Relaxed surfaces of Sc4Mg23 (F-43m)

Miller indices refer to the conventional cell with roughly a = 13.6 Å. A slab's termination, or an adsorbate's site, needn't be the most stable one. Unless it was free, the lattice is the bulk crystal's, which may come from another functional.

A (111) slab (46 Mg and 8 Sc atoms), relaxed in r2SCAN with the first 18 atoms held:
54
Lattice="9.5955 0 0 -4.7977 8.3099 0 0 0 27.9583" pbc="T T F"
Mg 0 0 12.639
Mg -1.591 2.765 12.674
Mg 1.591 2.765 12.674
Mg 4.798 2.77 12.67
Mg -3.199 5.549 12.674
Sc 0 5.54 12.657
Mg 3.199 5.549 12.674
Mg -1.607 8.306 12.674
Mg 1.607 8.306 12.674
Mg 3.19 1.842 15.285
Mg 6.405 1.842 15.285
Mg 0 1.876 15.292
Mg -1.579 4.628 15.298
Mg 1.579 4.628 15.298
Mg 4.798 4.626 15.285
Mg -3.173 7.372 15.292
Mg 0 7.364 15.298
Mg 3.173 7.372 15.292
Mg 0 1.805 7.39
Mg -3.235 7.408 7.39
Mg 3.235 7.408 7.39
Mg 3.182 1.837 7.493
Mg 6.414 1.837 7.493
Mg -1.631 4.598 7.506
Mg 1.631 4.598 7.506
Mg 4.798 4.636 7.493
Mg 0 7.423 7.506
Mg 1.576 0.91 10.041
Mg 8.02 0.91 10.041
Sc 0 3.701 10.011
Sc -1.592 6.459 10.011
Sc 1.592 6.459 10.011
Mg 4.798 6.491 10.041
Mg 4.798 0.918 10.099
Mg 3.194 3.696 10.099
Mg 6.402 3.696 10.099
Mg 0 3.697 17.846
Mg -1.596 6.462 17.846
Mg 1.596 6.462 17.846
Mg 1.59 0.918 17.908
Sc 4.798 0.943 17.947
Mg 8.006 0.918 17.908
Sc 3.216 3.683 17.947
Sc 6.38 3.683 17.947
Mg 4.798 6.474 17.908
Mg 0 5.54 20.361
Mg -1.574 2.759 20.493
Mg 1.574 2.759 20.493
Sc 4.798 2.77 20.486
Mg -3.195 5.567 20.493
Mg 3.195 5.567 20.493
Mg -1.621 8.294 20.493
Mg 1.621 8.294 20.493
Mg 0 0 20.689

A (111) slab (46 Mg and 8 Sc atoms), relaxed in r2SCAN with the first 18 atoms held:
54
Lattice="9.5955 0 0 -4.7977 8.3099 0 0 0 27.9901" pbc="T T F"
Mg 0 1.824 12.705
Mg 3.173 1.832 12.7
Mg 6.422 1.832 12.7
Mg -1.607 4.612 12.692
Mg 1.607 4.612 12.692
Mg 4.798 4.646 12.7
Mg -3.218 7.398 12.705
Mg 0 7.396 12.692
Mg 3.218 7.398 12.705
Mg 1.579 0.912 15.285
Mg 4.798 0.924 15.291
Mg 8.016 0.912 15.285
Sc 0 3.706 15.305
Mg 3.199 3.693 15.291
Mg 6.397 3.693 15.291
Sc -1.589 6.457 15.305
Sc 1.589 6.457 15.305
Mg 4.798 6.486 15.285
Sc 1.587 0.916 7.457
Mg 4.798 0.908 7.475
Sc 8.009 0.916 7.457
Mg 0 3.682 7.457
Mg 3.185 3.701 7.475
Mg 6.41 3.701 7.475
Mg -1.609 6.469 7.457
Mg 1.609 6.469 7.457
Sc 4.798 6.478 7.457
Sc 0 0 10.049
Mg 3.193 0.007 10.082
Mg 6.402 0.007 10.082
Mg 1.603 2.762 10.082
Mg 4.798 2.77 10.069
Mg 7.993 2.762 10.082
Mg 0 5.54 10.056
Mg 3.207 5.541 10.082
Mg 6.388 5.541 10.082
Mg 0 0 17.826
Mg 3.202 0.021 17.889
Mg 6.393 0.021 17.889
Mg 1.62 2.762 17.889
Mg 7.976 2.762 17.889
Mg 3.215 5.526 17.889
Mg 6.38 5.526 17.889
Mg 4.798 2.77 17.996
Sc 0 5.54 17.958
Mg 0 1.851 20.503
Mg -1.641 4.593 20.525
Mg 1.641 4.593 20.525
Mg -3.195 7.385 20.503
Mg 0 7.434 20.525
Mg 3.195 7.385 20.503
Mg 3.186 1.839 20.566
Mg 6.41 1.839 20.566
Mg 4.798 4.631 20.566

A (100) slab (46 Mg and 8 Sc atoms), relaxed in r2SCAN with the first 18 atoms held:
54
Lattice="9.5955 0 0 0 9.5955 0 0 0 26.2423" pbc="T T F"
Mg 1.624 0 11.997
Mg 4.798 0 12.007
Mg 7.971 0 11.997
Mg 1.599 3.19 11.974
Sc 4.798 3.209 11.972
Mg 7.997 3.19 11.974
Mg 1.599 6.405 11.974
Sc 4.798 6.386 11.972
Mg 7.997 6.405 11.974
Mg 0 1.591 14.235
Mg 3.218 1.579 14.241
Mg 6.377 1.579 14.241
Mg 0 4.798 14.241
Mg 3.206 4.798 14.247
Mg 6.389 4.798 14.247
Mg 0 8.004 14.235
Mg 3.218 8.016 14.241
Mg 6.377 8.016 14.241
Mg 4.798 0 7.485
Mg 1.594 3.191 7.55
Mg 8.001 3.191 7.55
Mg 1.594 6.405 7.55
Mg 8.001 6.405 7.55
Mg 1.577 0 7.554
Mg 8.019 0 7.554
Mg 4.798 3.189 7.601
Mg 4.798 6.406 7.601
Mg 0 4.798 9.741
Sc 3.206 4.798 9.732
Sc 6.39 4.798 9.732
Mg 0 1.612 9.76
Mg 3.198 1.596 9.757
Mg 6.398 1.596 9.757
Mg 0 7.983 9.76
Mg 3.198 7.999 9.757
Mg 6.398 7.999 9.757
Mg 4.798 0 16.422
Mg 1.594 3.185 16.447
Mg 4.798 3.189 16.442
Mg 8.002 3.185 16.447
Mg 1.594 6.411 16.447
Mg 4.798 6.407 16.442
Mg 8.002 6.411 16.447
Sc 1.581 0 16.536
Sc 8.015 0 16.536
Mg 3.209 1.612 18.618
Mg 6.386 1.612 18.618
Mg 0 4.798 18.579
Mg 3.209 7.983 18.618
Mg 6.386 7.983 18.618
Sc 0 1.632 18.667
Mg 3.167 4.798 18.692
Mg 6.429 4.798 18.692
Sc 0 7.963 18.667

A (331) slab (92 Mg and 16 Sc atoms), relaxed in r2SCAN with the first 54 atoms held:
108
Lattice="9.5955 0 0 4.7977 20.9129 0 0 0 30.4666" pbc="T T F"
Mg 3.199 1.475 12.644
Mg 6.397 1.475 12.644
Sc 9.595 1.473 12.626
Sc 4.798 8.448 12.646
Mg 7.997 8.442 12.629
Mg 11.194 8.442 12.629
Mg 6.422 15.392 12.642
Mg 9.595 15.382 12.644
Mg 12.769 15.392 12.642
Mg 4.798 4.047 13.647
Mg 1.607 4.031 13.677
Mg 7.988 4.031 13.677
Sc 3.209 10.999 13.677
Sc 6.386 10.999 13.677
Mg 9.595 11.034 13.669
Mg 4.798 18.001 13.696
Mg 7.988 17.972 13.676
Mg 11.203 17.972 13.676
Mg 3.206 6.598 14.715
Mg 6.389 6.598 14.715
Mg 9.595 6.604 14.713
Mg 4.798 13.579 14.704
Mg 8.016 13.57 14.694
Mg 11.175 13.57 14.694
Mg 6.377 20.551 14.732
Mg 9.595 20.554 14.719
Mg 12.814 20.551 14.732
Sc 4.798 9.177 15.739
Mg 6.397 16.147 15.742
Mg 12.794 16.147 15.742
Mg 3.173 2.184 15.755
Mg 6.422 2.184 15.755
Mg 9.595 2.174 15.757
Mg 7.997 9.18 15.757
Mg 11.194 9.18 15.757
Sc 9.595 16.153 15.76
Mg 1.607 4.764 16.79
Mg 4.798 4.793 16.809
Mg 7.988 4.764 16.79
Mg 3.19 11.735 16.79
Mg 6.405 11.735 16.79
Mg 9.595 11.752 16.76
Mg 4.798 18.739 16.782
Sc 8.007 18.704 16.79
Sc 11.184 18.704 16.79
Mg 1.579 0.362 17.807
Mg 4.798 0.371 17.817
Mg 8.016 0.362 17.807
Mg 3.218 7.342 17.846
Mg 6.377 7.342 17.846
Mg 9.595 7.345 17.833
Mg 4.798 14.309 17.826
Mg 8.004 14.303 17.828
Mg 11.187 14.303 17.828
Mg 1.642 2.6 7.587
Mg 7.954 2.6 7.587
Mg 4.798 2.705 7.665
Mg 3.221 5.236 8.486
Mg 6.374 5.236 8.486
Mg 9.595 5.176 8.583
Mg 4.798 7.722 9.485
Mg 7.984 7.722 9.547
Mg 11.207 7.722 9.547
Mg 3.232 0.724 9.592
Mg 6.364 0.724 9.592
Sc 9.595 0.741 9.576
Sc 1.58 3.283 10.52
Sc 8.016 3.283 10.52
Mg 4.798 3.37 10.621
Mg 3.184 10.253 10.632
Mg 6.412 10.253 10.632
Mg 9.595 10.318 10.586
Mg 9.595 19.665 11.5
Mg 3.201 5.878 11.597
Mg 6.395 5.878 11.597
Mg 9.595 5.852 11.638
Mg 8.023 12.875 11.578
Mg 11.168 12.875 11.578
Mg 6.419 19.79 11.628
Mg 12.772 19.79 11.628
Mg 4.798 12.849 11.68
Mg 3.203 2.919 18.85
Mg 6.392 2.919 18.85
Mg 6.379 16.887 18.844
Sc 9.595 16.904 18.808
Mg 12.812 16.887 18.844
Sc 9.595 2.937 18.92
Mg 4.798 9.973 18.915
Mg 7.982 9.962 18.864
Mg 11.209 9.962 18.864
Mg 4.798 5.53 19.823
Mg 4.798 19.467 19.807
Mg 7.994 19.461 19.886
Mg 11.197 19.461 19.886
Sc 1.579 5.504 19.952
Sc 8.016 5.504 19.952
Mg 9.595 8.083 20.846
Mg 1.615 1.067 20.915
Mg 7.981 1.067 20.915
Mg 3.218 8.166 20.902
Mg 6.377 8.166 20.902
Mg 4.798 0.998 21.083
Mg 3.236 3.621 21.911
Mg 6.36 3.621 21.911
Sc 9.595 3.651 21.947
Mg 4.798 6.255 22.758
Mg 1.647 6.212 22.877
Mg 7.948 6.212 22.877

A (110) slab (69 Mg and 12 Sc atoms), relaxed in r2SCAN:
81
Lattice="9.5955 0 0 0 13.5701 0 0 0 30.8931" pbc="T T F"
Mg 1.632 1.142 7.592
Mg 7.963 1.142 7.592
Mg 4.798 1.217 7.717
Mg 3.213 3.489 9.088
Mg 6.383 3.489 9.088
Sc 0 12.424 9.063
Mg 3.23 12.412 9.114
Mg 6.366 12.412 9.114
Mg 0 3.424 9.172
Mg 4.798 10.042 10.48
Sc 1.578 1.108 10.606
Sc 8.017 1.108 10.606
Mg 1.608 5.722 10.644
Mg 4.798 5.707 10.582
Mg 7.988 5.722 10.644
Mg 1.622 10.107 10.628
Mg 7.974 10.107 10.628
Mg 4.798 1.182 10.751
Mg 3.196 3.42 12.245
Mg 6.4 3.42 12.245
Mg 3.204 7.912 12.227
Mg 6.392 7.912 12.227
Sc 0 12.379 12.17
Mg 0 3.386 12.274
Mg 0 7.943 12.292
Mg 3.203 12.404 12.257
Mg 6.392 12.404 12.257
Mg 1.6 1.097 13.823
Mg 4.798 1.142 13.849
Mg 7.996 1.097 13.823
Sc 4.798 5.697 13.842
Mg 4.798 10.142 13.818
Mg 1.598 5.665 13.856
Mg 7.998 5.665 13.856
Mg 1.588 10.165 13.863
Mg 8.008 10.165 13.863
Mg 0 3.361 15.447
Mg 3.205 3.405 15.447
Mg 6.39 3.405 15.447
Mg 0 7.944 15.447
Sc 3.209 7.903 15.447
Sc 6.387 7.903 15.447
Mg 0 12.408 15.447
Mg 3.189 12.391 15.447
Mg 6.407 12.391 15.447
Mg 4.798 1.142 17.044
Mg 1.598 5.665 17.037
Mg 7.998 5.665 17.037
Mg 1.588 10.165 17.03
Mg 8.008 10.165 17.03
Mg 1.6 1.097 17.07
Mg 7.996 1.097 17.07
Sc 4.798 5.697 17.051
Mg 4.798 10.142 17.075
Mg 0 3.386 18.619
Mg 3.196 3.42 18.648
Mg 6.4 3.42 18.648
Mg 0 7.943 18.601
Mg 3.203 12.404 18.636
Mg 6.392 12.404 18.636
Mg 3.204 7.912 18.666
Mg 6.392 7.912 18.666
Sc 0 12.379 18.723
Mg 4.798 1.182 20.142
Mg 1.608 5.722 20.25
Mg 7.988 5.722 20.25
Sc 1.578 1.108 20.287
Sc 8.017 1.108 20.287
Mg 4.798 5.707 20.311
Mg 1.622 10.107 20.265
Mg 7.974 10.107 20.265
Mg 4.798 10.042 20.413
Mg 0 3.424 21.721
Mg 3.213 3.489 21.805
Mg 6.383 3.489 21.805
Sc 0 12.424 21.83
Mg 3.23 12.412 21.779
Mg 6.366 12.412 21.779
Mg 4.798 1.217 23.176
Mg 1.632 1.142 23.301
Mg 7.963 1.142 23.301
